Relaxed structures: Pmmn RuB2(110) on Fm-3m LiH(100)

3 cells of RuB2(110) on 8 of LiH(100), with [001] along [001]; the film is strained by −1.2% and −2.5% in the plane and +1.4% along its normal. The learned potential PET-MAD placed the film on the substrate, for up to three pairs of terminations. DFT then relaxed up to 6 Å on each side of the interface, with the rest of the substrate held and the rest of the film rigid, and the same atoms of each slab alone.

The interface (60 B, 72 H, 72 Li and 30 Ru atoms), relaxed in r2SCAN+rVV10:
234
Lattice="2.822 2.822 0 -11.2882 11.2882 0 0 0 43.2" pbc="T T F"
H -1.411 1.412 7.204
H 1.411 1.412 7.204
H -4.233 4.234 7.204
H -1.411 4.234 7.204
H -7.055 7.056 7.204
H -4.233 7.056 7.204
H -9.877 9.878 7.204
H -7.055 9.878 7.204
Li -0.001 2.821 7.267
Li 2.821 2.821 7.267
Li -2.823 5.643 7.267
Li -0.001 5.643 7.267
Li -5.645 8.465 7.267
Li -2.823 8.465 7.267
Li -8.467 11.287 7.267
Li -5.645 11.287 7.267
H 0.001 0.001 9.191
Li 1.409 1.412 9.187
H -2.821 2.823 9.191
H 0.001 2.823 9.191
Li -1.413 4.234 9.187
Li 1.409 4.234 9.187
H -5.643 5.645 9.191
H -2.821 5.645 9.191
Li -4.235 7.056 9.187
Li -1.413 7.056 9.187
H -8.465 8.467 9.191
H -5.643 8.467 9.191
Li -7.057 9.878 9.187
Li -4.235 9.878 9.187
H -8.465 11.289 9.191
Li -7.057 12.7 9.187
Li 0 0 11.169
H -1.411 1.411 11.169
H 1.411 1.411 11.169
Li -2.822 2.822 11.169
Li 0 2.822 11.169
H -4.233 4.233 11.169
H -1.411 4.233 11.169
Li -5.644 5.644 11.169
Li -2.822 5.644 11.169
H -7.055 7.055 11.169
H -4.233 7.055 11.169
Li -8.466 8.466 11.169
Li -5.644 8.466 11.169
H -9.877 9.877 11.169
H -7.055 9.877 11.169
Li -8.466 11.288 11.169
H 0 0 13.165
Li -1.411 1.411 13.165
Li 1.411 1.411 13.165
H -2.822 2.822 13.165
H 0 2.822 13.165
Li -4.233 4.233 13.165
Li -1.411 4.233 13.165
H -5.644 5.644 13.165
H -2.822 5.644 13.165
Li -7.055 7.055 13.165
Li -4.233 7.055 13.165
H -8.466 8.466 13.165
H -5.644 8.466 13.165
Li -9.877 9.877 13.165
Li -7.055 9.877 13.165
H -8.466 11.288 13.165
Li 0 0 15.16
H -1.411 1.411 15.16
H 1.411 1.411 15.16
Li -2.822 2.822 15.16
Li 0 2.822 15.16
H -4.233 4.233 15.16
H -1.411 4.233 15.16
Li -5.644 5.644 15.16
Li -2.822 5.644 15.16
H -7.055 7.055 15.16
H -4.233 7.055 15.16
Li -8.466 8.466 15.16
Li -5.644 8.466 15.16
H -9.877 9.877 15.16
H -7.055 9.877 15.16
Li -8.466 11.288 15.16
H 0 0 17.156
Li -1.411 1.411 17.156
Li 1.411 1.411 17.156
H -2.822 2.822 17.156
H 0 2.822 17.156
Li -4.233 4.233 17.156
Li -1.411 4.233 17.156
H -5.644 5.644 17.156
H -2.822 5.644 17.156
Li -7.055 7.055 17.156
Li -4.233 7.055 17.156
H -8.466 8.466 17.156
H -5.644 8.466 17.156
Li -9.877 9.877 17.156
Li -7.055 9.877 17.156
H -8.466 11.288 17.156
Li 0.003 0.008 19.114
H -1.419 1.433 19.086
H 1.407 1.427 19.082
Li -2.813 2.817 19.1
Li 0.029 2.808 19.102
H -1.427 4.252 19.088
Li -2.812 8.443 19.134
H -9.859 9.866 19.104
Li -8.463 11.292 19.137
Li -2.824 5.639 19.155
H -7.014 7.016 19.222
H -4.234 7.044 19.225
H -1.437 7.073 19.155
Li -8.475 8.481 19.184
Li -5.649 8.475 19.181
H -7.019 9.846 19.157
Li -1.383 4.215 20.927
H -0.015 0.039 21
H -8.47 11.304 21.03
Li -1.39 1.432 21.084
H -2.8 2.809 21.056
H -0.037 2.901 21.082
Li -9.928 9.942 21.107
Li -9.858 12.702 21.068
H -2.795 5.588 21.202
Li -4.231 7.01 21.159
Li -7.036 7.056 21.175
H -8.419 8.43 21.193
Li -7.082 9.917 21.21
Li -1.349 6.974 21.253
H -5.573 8.422 21.342
H -2.846 8.419 21.501
H -1.373 1.477 22.918
H 1.398 1.458 22.893
H -1.216 6.771 23.026
H -9.986 10.008 22.965
H -7.175 9.992 23.033
Li -0.027 0.048 23.136
Li 0.195 2.742 23.111
Li -8.588 11.439 23.215
Li -2.643 2.677 23.316
Li -8.734 8.776 23.266
Li -2.523 5.384 23.506
Li -2.761 8.047 23.642
Li -5.86 8.976 23.777
H -6.593 7.203 23.864
H -1.12 4.12 24.027
H -4.065 6.131 23.994
B -6.681 7.222 25.129
B -4.062 6.158 25.249
B -7.807 9.877 25.504
B -10.436 10.959 25.508
B -0.279 2.308 25.603
B -3.053 3.434 25.61
Ru -1.079 4.269 25.742
Ru 1.772 3.19 26.001
Ru -2.08 6.973 26.038
Ru -4.697 8.091 26.031
Ru -5.802 10.768 25.971
Ru -8.495 11.781 26.027
B -1.882 2.312 26.247
B -5.6 6.201 26.192
B -6.685 8.727 26.162
B 0.855 1.24 26.303
B -3.023 5.075 26.284
B -9.358 9.868 26.343
B -1.343 3.364 27.832
B -5.096 7.125 27.831
B -7.716 8.245 27.835
B -0.208 0.724 27.89
B -3.985 4.516 27.866
B -8.843 10.897 27.892
Ru -2.043 5.321 28.35
Ru 0.633 4.302 28.382
Ru -3.127 8.055 28.418
Ru -5.825 9.098 28.406
Ru -6.871 11.807 28.427
Ru -9.596 12.872 28.419
B -0.268 2.31 28.839
B -6.663 7.188 28.842
B -2.902 3.431 28.852
B -4.029 6.078 28.851
B -7.77 9.814 28.852
B -10.417 10.945 28.868
B -1.268 1.79 30.334
B -2.378 4.439 30.336
B -5.03 5.553 30.334
B -6.14 8.202 30.336
B -8.793 9.316 30.334
B -9.903 11.965 30.336
Ru 0.639 2.621 30.831
Ru -0.392 5.349 30.829
Ru -3.123 6.383 30.831
Ru -4.154 9.112 30.829
Ru -6.886 10.146 30.831
Ru -7.917 12.875 30.829
B -0.196 0.711 31.325
B -1.307 3.358 31.325
B -3.959 4.473 31.325
B -5.07 7.121 31.325
B -7.721 8.236 31.325
B -8.832 10.884 31.325
B 0.34 1.711 32.796
B -2.306 2.827 32.796
B -3.422 5.473 32.796
B -6.069 6.59 32.796
B -7.185 9.236 32.796
B -9.831 10.353 32.796
Ru 2.329 2.624 33.255
Ru -0.396 3.658 33.256
Ru -1.433 6.387 33.255
Ru -4.159 7.421 33.256
Ru -5.196 10.149 33.255
Ru -7.921 11.184 33.256
B -1.238 1.755 33.792
B -2.351 4.405 33.79
B -5 5.518 33.792
B -6.113 8.168 33.79
B -8.763 9.281 33.792
B -9.876 11.931 33.79
B -0.727 2.805 35.381
B -3.399 3.894 35.378
B -4.49 6.568 35.381
B -7.162 7.657 35.378
B -8.252 10.331 35.381
B -10.924 11.419 35.378
Ru 1.236 3.715 35.697
Ru -1.486 4.753 35.696
Ru -2.527 7.478 35.697
Ru -5.249 8.516 35.696
Ru -6.289 11.24 35.697
Ru -9.012 12.278 35.696
B 0.385 1.696 36.132
B -2.295 2.78 36.13
B -3.377 5.459 36.132
B -6.058 6.542 36.13
B -7.14 9.222 36.132
B -9.821 10.305 36.13

The strained slab of Pmmn RuB2(110) alone (60 B and 30 Ru atoms), relaxed in r2SCAN+rVV10:
90
Lattice="2.822 2.822 0 -11.2882 11.2882 0 0 0 24" pbc="T T F"
B -0.245 2.342 6.672
B -2.918 3.433 6.672
B -4.008 6.105 6.672
B -6.68 7.196 6.672
B -7.771 9.867 6.672
B -10.443 10.959 6.672
Ru 1.759 3.201 7.139
Ru -0.955 4.25 7.138
Ru -2.004 6.964 7.139
Ru -4.717 8.013 7.138
Ru -5.766 10.726 7.139
Ru -8.48 11.776 7.138
B 0.861 1.237 7.454
B -1.812 2.326 7.453
B -2.901 5 7.454
B -5.575 6.089 7.453
B -6.664 8.762 7.454
B -9.338 9.851 7.453
B -0.178 0.717 9.026
B -1.293 3.366 9.026
B -3.941 4.48 9.026
B -5.055 7.128 9.026
B -7.704 8.243 9.026
B -8.818 10.891 9.026
Ru 0.68 4.282 9.561
Ru -2.035 5.33 9.563
Ru -3.083 8.045 9.561
Ru -5.798 9.092 9.563
Ru -6.845 11.807 9.561
Ru -9.561 12.855 9.563
B -0.229 2.291 10.026
B -2.866 3.416 10.027
B -3.992 6.054 10.026
B -6.629 7.179 10.027
B -7.754 9.816 10.026
B -10.392 10.942 10.027
B -1.234 1.774 11.504
B -2.345 4.423 11.507
B -4.997 5.536 11.504
B -6.107 8.185 11.507
B -8.76 9.299 11.504
B -9.87 11.948 11.507
Ru 0.672 2.604 12.001
Ru -0.358 5.333 11.999
Ru -3.09 6.367 12.001
Ru -4.121 9.095 11.999
Ru -6.853 10.13 12.001
Ru -7.884 12.858 11.999
B -0.163 0.694 12.496
B -1.274 3.342 12.496
B -3.925 4.457 12.496
B -5.036 7.104 12.496
B -7.688 8.22 12.496
B -8.799 10.867 12.496
B 0.373 1.694 13.967
B -2.273 2.811 13.966
B -3.389 5.457 13.967
B -6.035 6.574 13.966
B -7.152 9.22 13.967
B -9.798 10.336 13.966
Ru 2.363 2.607 14.425
Ru -0.363 3.642 14.426
Ru -1.4 6.37 14.425
Ru -4.126 7.404 14.426
Ru -5.163 10.133 14.425
Ru -7.888 11.167 14.426
B -1.204 1.739 14.962
B -2.317 4.389 14.96
B -4.967 5.501 14.962
B -6.08 8.151 14.96
B -8.73 9.264 14.962
B -9.843 11.914 14.96
B -3.366 3.877 16.548
B -7.128 7.64 16.548
B -10.891 11.403 16.548
B -0.694 2.789 16.552
B -4.456 6.551 16.552
B -8.219 10.314 16.552
Ru 1.269 3.698 16.868
Ru -1.453 4.736 16.867
Ru -2.493 7.461 16.868
Ru -5.216 8.499 16.867
Ru -6.256 11.224 16.868
Ru -8.978 12.262 16.867
B 0.419 1.68 17.302
B -2.262 2.763 17.3
B -3.344 5.443 17.302
B -6.025 6.526 17.3
B -7.107 9.205 17.302
B -9.788 10.289 17.3
